Relaxed structures from a DFT study of the reaction B2H6(g) → BH3* + BH3(g) (dissociative adsorption) at two neighbouring atoms of a step's edge (bare Si and bare Si) on otherwise H-covered Si(001)-2×1 with unrebonded SB steps

They can include metastable forms and reference structures, such as a clean host or a free molecule. Learned potentials proposed many of the starting structures, and made any amorphous part.

A slab (BH101Si204), relaxed in r2SCAN+rVV10 with the first 128 atoms held:
306
Lattice="15.3748 0 0 0 30.7495 0 0 0 27.5" pbc="T T F"
H 1.922 0.789 6
H 5.766 0.789 6
H 9.609 0.789 6
H 13.453 0.789 6
H 1.922 3.055 6
H 5.766 3.055 6
H 9.609 3.055 6
H 13.453 3.055 6
H 1.922 4.633 6
H 5.766 4.633 6
H 9.609 4.633 6
H 13.453 4.633 6
H 1.922 6.899 6
H 5.766 6.899 6
H 9.609 6.899 6
H 13.453 6.899 6
H 1.922 8.476 6
H 5.766 8.476 6
H 9.609 8.476 6
H 13.453 8.476 6
H 1.922 10.742 6
H 5.766 10.742 6
H 9.609 10.742 6
H 13.453 10.742 6
H 1.922 12.32 6
H 5.766 12.32 6
H 9.609 12.32 6
H 13.453 12.32 6
H 1.922 14.586 6
H 5.766 14.586 6
H 9.609 14.586 6
H 13.453 14.586 6
H 1.922 16.164 6
H 5.766 16.164 6
H 9.609 16.164 6
H 13.453 16.164 6
H 1.922 18.43 6
H 5.766 18.43 6
H 9.609 18.43 6
H 13.453 18.43 6
H 1.922 20.007 6
H 5.766 20.007 6
H 9.609 20.007 6
H 13.453 20.007 6
H 1.922 22.273 6
H 5.766 22.273 6
H 9.609 22.273 6
H 13.453 22.273 6
H 1.922 23.851 6
H 5.766 23.851 6
H 9.609 23.851 6
H 13.453 23.851 6
H 1.922 26.117 6
H 5.766 26.117 6
H 9.609 26.117 6
H 13.453 26.117 6
H 1.922 27.695 6
H 5.766 27.695 6
H 9.609 27.695 6
H 13.453 27.695 6
H 1.922 29.961 6
H 5.766 29.961 6
H 9.609 29.961 6
H 13.453 29.961 6
Si 1.922 1.922 6.968
Si 5.766 1.922 6.968
Si 9.609 1.922 6.968
Si 13.453 1.922 6.968
Si 1.922 5.766 6.968
Si 5.766 5.766 6.968
Si 9.609 5.766 6.968
Si 13.453 5.766 6.968
Si 1.922 9.609 6.968
Si 5.766 9.609 6.968
Si 9.609 9.609 6.968
Si 13.453 9.609 6.968
Si 1.922 13.453 6.968
Si 5.766 13.453 6.968
Si 9.609 13.453 6.968
Si 13.453 13.453 6.968
Si 1.922 17.297 6.968
Si 5.766 17.297 6.968
Si 9.609 17.297 6.968
Si 13.453 17.297 6.968
Si 1.922 21.14 6.968
Si 5.766 21.14 6.968
Si 9.609 21.14 6.968
Si 13.453 21.14 6.968
Si 1.922 24.984 6.968
Si 5.766 24.984 6.968
Si 9.609 24.984 6.968
Si 13.453 24.984 6.968
Si 1.922 28.828 6.968
Si 5.766 28.828 6.968
Si 9.609 28.828 6.968
Si 13.453 28.828 6.968
Si 0 1.922 8.327
Si 3.844 1.922 8.327
Si 7.687 1.922 8.327
Si 11.531 1.922 8.327
Si 0 5.766 8.327
Si 3.844 5.766 8.327
Si 7.687 5.766 8.327
Si 11.531 5.766 8.327
Si 0 9.609 8.327
Si 3.844 9.609 8.327
Si 7.687 9.609 8.327
Si 11.531 9.609 8.327
Si 0 13.453 8.327
Si 3.844 13.453 8.327
Si 7.687 13.453 8.327
Si 11.531 13.453 8.327
Si 0 17.297 8.327
Si 3.844 17.297 8.327
Si 7.687 17.297 8.327
Si 11.531 17.297 8.327
Si 0 21.14 8.327
Si 3.844 21.14 8.327
Si 7.687 21.14 8.327
Si 11.531 21.14 8.327
Si 0 24.984 8.327
Si 3.844 24.984 8.327
Si 7.687 24.984 8.327
Si 11.531 24.984 8.327
Si 0 28.828 8.327
Si 3.844 28.828 8.327
Si 7.687 28.828 8.327
Si 11.531 28.828 8.327
Si 0 0.001 9.624
Si 3.843 0.002 9.625
Si 7.687 0.001 9.624
Si 11.531 0.001 9.624
Si 3.841 7.685 9.625
Si 7.693 7.686 9.626
Si 11.532 7.684 9.628
Si 15.369 7.686 9.625
Si 0.005 3.839 9.738
Si 3.843 3.843 9.745
Si 7.683 3.839 9.739
Si 11.53 3.84 9.743
Si 3.852 11.513 9.717
Si 7.692 11.514 9.724
Si 11.557 11.511 9.727
Si 15.338 11.512 9.731
Si 3.85 15.367 9.686
Si 7.669 15.372 9.679
Si 11.573 15.371 9.685
Si 15.353 15.374 9.683
Si 3.872 19.219 9.68
Si 7.652 19.22 9.681
Si 11.571 19.221 9.679
Si 15.341 19.22 9.68
Si 3.862 23.066 9.686
Si 7.666 23.067 9.685
Si 11.552 23.067 9.686
Si 15.354 23.067 9.685
Si 3.86 26.924 9.714
Si 7.669 26.924 9.713
Si 11.548 26.924 9.714
Si 15.358 26.924 9.713
Si 1.922 0.021 10.932
Si 5.765 0.006 10.932
Si 9.609 0.017 10.931
Si 13.453 0.002 10.932
Si 1.918 7.665 10.93
Si 5.766 7.676 10.927
Si 9.611 7.66 10.938
Si 13.452 7.675 10.941
Si 9.612 19.24 10.943
Si 1.915 15.326 11.002
Si 9.609 15.36 10.976
Si 1.919 19.221 10.955
Si 1.92 23.112 10.994
Si 9.608 23.119 10.99
Si 9.608 26.999 11.049
Si 5.765 3.843 11.149
Si 9.6 3.829 11.14
Si 13.462 3.829 11.136
Si 1.913 11.438 11.059
Si 9.625 11.424 11.081
Si 5.773 11.489 11.125
Si 5.773 15.409 11.092
Si 13.464 15.381 11.11
Si 5.761 19.229 11.118
Si 13.456 19.226 11.125
Si 5.764 23.056 11.097
Si 13.453 23.058 11.099
Si 5.764 26.922 11.138
Si 13.453 26.922 11.139
Si 1.921 26.996 11.051
Si 1.922 3.843 11.151
Si 13.439 11.518 11.19
Si 1.908 13.38 12.341
Si 9.734 13.396 12.335
Si 1.917 17.289 12.269
Si 9.625 17.312 12.255
Si 1.92 21.154 12.268
Si 9.61 21.166 12.265
Si 1.92 25.057 12.333
Si 9.608 25.062 12.331
Si 1.921 1.831 12.416
Si 5.765 1.825 12.411
Si 9.608 1.826 12.412
Si 13.454 1.821 12.406
Si 9.605 5.83 12.396
Si 13.458 5.834 12.391
Si 1.919 5.854 12.414
Si 5.766 5.86 12.41
Si 1.913 9.479 12.405
Si 5.768 9.486 12.413
Si 9.637 9.455 12.439
Si 13.431 9.474 12.444
Si 1.922 28.95 12.4
Si 5.765 28.936 12.408
Si 9.609 28.949 12.401
Si 13.453 28.934 12.409
Si 5.722 13.454 12.482
Si 13.41 13.508 12.534
Si 5.752 17.309 12.522
Si 13.455 17.304 12.516
Si 5.761 21.15 12.521
Si 13.454 21.152 12.52
Si 5.762 24.96 12.493
Si 13.452 24.962 12.494
Si 7.798 13.833 13.486
Si -0.001 1.209 13.627
Si 3.844 1.21 13.628
Si 7.687 1.208 13.627
Si 11.532 1.211 13.625
Si 11.533 6.413 13.594
Si 3.843 6.472 13.625
Si 7.693 6.466 13.622
Si 15.367 6.461 13.624
Si 3.838 8.884 13.623
Si 7.694 8.882 13.631
Si 15.369 8.874 13.634
Si 0.001 29.547 13.624
Si 3.843 29.548 13.624
Si 7.687 29.547 13.624
Si 11.531 29.549 13.624
Si 11.534 8.824 13.694
Si 7.801 17.346 13.721
Si 0.053 13.482 13.773
Si 3.75 13.494 13.79
Si 0.108 17.302 13.765
Si 3.724 17.306 13.767
Si 11.424 17.349 13.757
Si 0.11 21.145 13.762
Si 3.73 21.147 13.762
Si 7.796 21.156 13.754
Si 11.421 21.177 13.758
Si 0.07 24.962 13.768
Si 3.771 24.962 13.768
Si 7.755 24.965 13.763
Si 11.459 24.98 13.766
Si 11.476 13.47 13.909
H 11.574 11.045 13.954
H 0.089 12.271 14.649
H 3.764 12.27 14.649
H 0.088 26.179 14.638
H 3.755 26.179 14.638
H 7.771 26.18 14.637
H 11.442 26.208 14.622
B 11.352 11.764 14.922
H 3.847 1.737 15.025
H 7.686 1.736 15.024
H 11.534 1.738 15.021
H 15.37 1.736 15.024
H 11.534 5.831 14.971
H 3.847 5.945 15.022
H 7.684 5.936 15.018
H 15.371 5.922 15.016
H 0.022 9.396 15.031
H 3.838 9.415 15.017
H 7.678 9.409 15.027
Si 0.706 15.388 15
Si 3.117 15.405 15.012
Si 8.454 15.46 15.012
Si 10.853 15.453 14.998
Si 0.715 19.225 14.98
Si 3.122 19.229 14.983
Si 8.416 19.246 14.982
Si 10.82 19.262 14.972
Si 0.715 23.056 14.997
Si 3.126 23.057 14.998
Si 8.403 23.063 14.997
Si 10.814 23.08 14.997
H 0.009 29.015 15.019
H 3.836 29.016 15.019
H 7.694 29.015 15.019
H 11.523 29.018 15.019
H 11.523 9.075 15.155
H 10.217 11.605 15.324
H 12.228 11.663 15.749
H 7.742 15.408 16.32
H 0.178 15.42 16.395
H 3.664 15.421 16.4
H 11.329 15.532 16.411
H 0.181 19.226 16.374
H 3.663 19.225 16.374
H 7.862 19.22 16.367
H 11.353 19.243 16.366
H 0.179 23.034 16.39
H 3.664 23.034 16.39
H 7.863 23.037 16.387
H 11.35 23.046 16.39

A slab (BH101Si204), relaxed in r2SCAN+rVV10 with the first 128 atoms held:
306
Lattice="15.3748 0 0 0 30.7495 0 0 0 27.5" pbc="T T F"
H 1.922 0.789 6
H 5.766 0.789 6
H 9.609 0.789 6
H 13.453 0.789 6
H 1.922 3.055 6
H 5.766 3.055 6
H 9.609 3.055 6
H 13.453 3.055 6
H 1.922 4.633 6
H 5.766 4.633 6
H 9.609 4.633 6
H 13.453 4.633 6
H 1.922 6.899 6
H 5.766 6.899 6
H 9.609 6.899 6
H 13.453 6.899 6
H 1.922 8.476 6
H 5.766 8.476 6
H 9.609 8.476 6
H 13.453 8.476 6
H 1.922 10.742 6
H 5.766 10.742 6
H 9.609 10.742 6
H 13.453 10.742 6
H 1.922 12.32 6
H 5.766 12.32 6
H 9.609 12.32 6
H 13.453 12.32 6
H 1.922 14.586 6
H 5.766 14.586 6
H 9.609 14.586 6
H 13.453 14.586 6
H 1.922 16.164 6
H 5.766 16.164 6
H 9.609 16.164 6
H 13.453 16.164 6
H 1.922 18.43 6
H 5.766 18.43 6
H 9.609 18.43 6
H 13.453 18.43 6
H 1.922 20.007 6
H 5.766 20.007 6
H 9.609 20.007 6
H 13.453 20.007 6
H 1.922 22.273 6
H 5.766 22.273 6
H 9.609 22.273 6
H 13.453 22.273 6
H 1.922 23.851 6
H 5.766 23.851 6
H 9.609 23.851 6
H 13.453 23.851 6
H 1.922 26.117 6
H 5.766 26.117 6
H 9.609 26.117 6
H 13.453 26.117 6
H 1.922 27.695 6
H 5.766 27.695 6
H 9.609 27.695 6
H 13.453 27.695 6
H 1.922 29.961 6
H 5.766 29.961 6
H 9.609 29.961 6
H 13.453 29.961 6
Si 1.922 1.922 6.968
Si 5.766 1.922 6.968
Si 9.609 1.922 6.968
Si 13.453 1.922 6.968
Si 1.922 5.766 6.968
Si 5.766 5.766 6.968
Si 9.609 5.766 6.968
Si 13.453 5.766 6.968
Si 1.922 9.609 6.968
Si 5.766 9.609 6.968
Si 9.609 9.609 6.968
Si 13.453 9.609 6.968
Si 1.922 13.453 6.968
Si 5.766 13.453 6.968
Si 9.609 13.453 6.968
Si 13.453 13.453 6.968
Si 1.922 17.297 6.968
Si 5.766 17.297 6.968
Si 9.609 17.297 6.968
Si 13.453 17.297 6.968
Si 1.922 21.14 6.968
Si 5.766 21.14 6.968
Si 9.609 21.14 6.968
Si 13.453 21.14 6.968
Si 1.922 24.984 6.968
Si 5.766 24.984 6.968
Si 9.609 24.984 6.968
Si 13.453 24.984 6.968
Si 1.922 28.828 6.968
Si 5.766 28.828 6.968
Si 9.609 28.828 6.968
Si 13.453 28.828 6.968
Si 0 1.922 8.327
Si 3.844 1.922 8.327
Si 7.687 1.922 8.327
Si 11.531 1.922 8.327
Si 0 5.766 8.327
Si 3.844 5.766 8.327
Si 7.687 5.766 8.327
Si 11.531 5.766 8.327
Si 0 9.609 8.327
Si 3.844 9.609 8.327
Si 7.687 9.609 8.327
Si 11.531 9.609 8.327
Si 0 13.453 8.327
Si 3.844 13.453 8.327
Si 7.687 13.453 8.327
Si 11.531 13.453 8.327
Si 0 17.297 8.327
Si 3.844 17.297 8.327
Si 7.687 17.297 8.327
Si 11.531 17.297 8.327
Si 0 21.14 8.327
Si 3.844 21.14 8.327
Si 7.687 21.14 8.327
Si 11.531 21.14 8.327
Si 0 24.984 8.327
Si 3.844 24.984 8.327
Si 7.687 24.984 8.327
Si 11.531 24.984 8.327
Si 0 28.828 8.327
Si 3.844 28.828 8.327
Si 7.687 28.828 8.327
Si 11.531 28.828 8.327
Si 0 0.002 9.625
Si 3.844 0.002 9.624
Si 7.688 0.002 9.624
Si 11.531 0.002 9.625
Si 0.002 7.686 9.625
Si 3.848 7.686 9.625
Si 7.687 7.687 9.625
Si 11.528 7.687 9.626
Si 0.001 3.844 9.747
Si 3.844 3.844 9.745
Si 7.688 3.844 9.746
Si 11.53 3.844 9.746
Si 3.874 11.516 9.717
Si 7.673 11.518 9.728
Si 11.536 11.521 9.717
Si 15.369 11.515 9.714
Si 0.002 15.372 9.673
Si 3.873 15.37 9.687
Si 7.644 15.372 9.675
Si 11.541 15.368 9.68
Si 3.875 19.218 9.679
Si 7.646 19.218 9.678
Si 11.561 19.216 9.682
Si 15.34 19.216 9.683
Si 3.865 23.064 9.687
Si 7.668 23.064 9.689
Si 11.55 23.064 9.688
Si 15.355 23.063 9.688
Si 3.862 26.923 9.716
Si 7.672 26.922 9.717
Si 11.548 26.922 9.716
Si 15.357 26.922 9.716
Si 1.922 0.021 10.932
Si 5.766 0.006 10.933
Si 9.609 0.022 10.932
Si 13.453 0.006 10.933
Si 1.925 7.667 10.932
Si 5.767 7.688 10.938
Si 9.607 7.683 10.937
Si 13.453 7.682 10.93
Si 9.601 19.215 10.947
Si 1.931 15.324 10.994
Si 9.587 15.318 10.967
Si 1.921 19.216 10.954
Si 1.923 23.107 10.995
Si 9.61 23.102 11
Si 1.932 11.444 11.053
Si 9.617 11.481 11.085
Si 13.449 11.501 11.124
Si 5.763 15.354 11.115
Si 13.467 15.4 11.056
Si 5.76 19.213 11.121
Si 13.449 19.211 11.124
Si 5.767 23.047 11.103
Si 13.452 23.042 11.101
Si 5.767 26.916 11.143
Si 13.451 26.914 11.144
Si 1.922 26.992 11.053
Si 9.611 26.988 11.059
Si 1.923 3.845 11.154
Si 5.766 3.846 11.152
Si 9.61 3.85 11.155
Si 13.452 3.846 11.152
Si 5.769 11.542 11.159
Si 9.568 17.266 12.235
Si 1.947 13.381 12.338
Si 1.923 17.283 12.267
Si 1.922 21.147 12.268
Si 9.606 21.136 12.269
Si 9.612 25.046 12.343
Si 1.923 25.052 12.335
Si 1.922 1.831 12.416
Si 5.766 1.826 12.411
Si 9.609 1.834 12.416
Si 13.453 1.825 12.412
Si 1.925 5.858 12.417
Si 5.769 5.865 12.412
Si 9.606 5.867 12.416
Si 13.453 5.866 12.414
Si 1.928 9.488 12.399
Si 5.771 9.514 12.408
Si 9.6 9.507 12.41
Si 13.455 9.5 12.412
Si 9.415 13.435 12.39
Si 13.529 13.495 12.445
Si 1.922 28.949 12.399
Si 5.766 28.934 12.408
Si 9.609 28.949 12.4
Si 13.453 28.933 12.408
Si 5.759 17.284 12.503
Si 13.467 17.272 12.51
Si 5.766 21.133 12.521
Si 13.453 21.129 12.524
Si 13.453 24.946 12.498
Si 5.769 24.951 12.5
Si 5.864 13.478 12.553
Si 11.45 13.644 13.531
Si 0 1.21 13.629
Si 3.845 1.21 13.628
Si 7.687 1.211 13.628
Si 11.532 1.21 13.629
Si 0.001 6.479 13.629
Si 3.848 6.48 13.629
Si 7.686 6.486 13.632
Si 11.53 6.483 13.63
Si 0.007 8.891 13.624
Si 3.851 8.892 13.624
Si 7.684 8.9 13.638
Si 11.526 8.896 13.624
Si 0.001 29.548 13.624
Si 3.844 29.548 13.624
Si 7.688 29.549 13.624
Si 11.531 29.548 13.624
Si 11.4 17.208 13.687
Si 0.1 13.481 13.785
Si 3.816 13.473 13.755
Si 0.116 17.288 13.766
Si 3.736 17.292 13.757
Si 7.777 17.253 13.753
Si 0.111 21.133 13.761
Si 3.733 21.133 13.761
Si 7.797 21.113 13.764
Si 11.418 21.075 13.76
Si 7.761 24.94 13.777
Si 11.463 24.912 13.775
Si 0.072 24.95 13.769
Si 3.774 24.952 13.77
Si 7.732 13.155 14.012
H 0.07 12.251 14.637
H 3.76 12.266 14.639
H 0.084 26.166 14.642
H 3.757 26.168 14.643
H 11.383 12.412 14.664
H 11.447 26.105 14.68
H 7.778 26.151 14.656
Si 8.251 15.275 14.944
H 3.847 1.738 15.025
H 7.684 1.738 15.025
H 11.535 1.738 15.025
H 15.371 1.738 15.025
H 3.847 5.95 15.025
H 7.687 5.943 15.024
H 11.534 5.96 15.029
H 15.372 5.953 15.026
H 0.008 9.422 15.019
H 3.834 9.419 15.02
H 7.691 9.418 15.036
H 11.533 9.434 15.018
Si 0.738 15.388 15.01
Si 3.149 15.374 14.989
Si 10.8 19.124 14.959
Si 0.718 19.213 14.98
Si 3.126 19.21 14.977
Si 8.394 19.172 14.964
Si 0.717 23.043 14.997
Si 3.128 23.043 14.996
Si 8.403 23.023 14.997
Si 10.814 22.992 14.996
H 0.008 29.018 15.019
H 3.836 29.018 15.019
H 7.696 29.019 15.02
H 11.523 29.018 15.019
Si 10.64 15.385 15.082
B 11.489 13.351 15.569
H 12.605 13.404 15.982
H 10.558 13.115 16.279
H 11.355 19.105 16.345
H 0.193 15.403 16.399
H 3.679 15.408 16.384
H 7.801 15.443 16.362
H 11.284 15.678 16.397
H 0.179 19.212 16.372
H 3.659 19.212 16.371
H 7.879 19.179 16.365
H 0.18 23.025 16.389
H 3.663 23.025 16.389
H 7.871 23.008 16.391
H 11.35 22.99 16.389
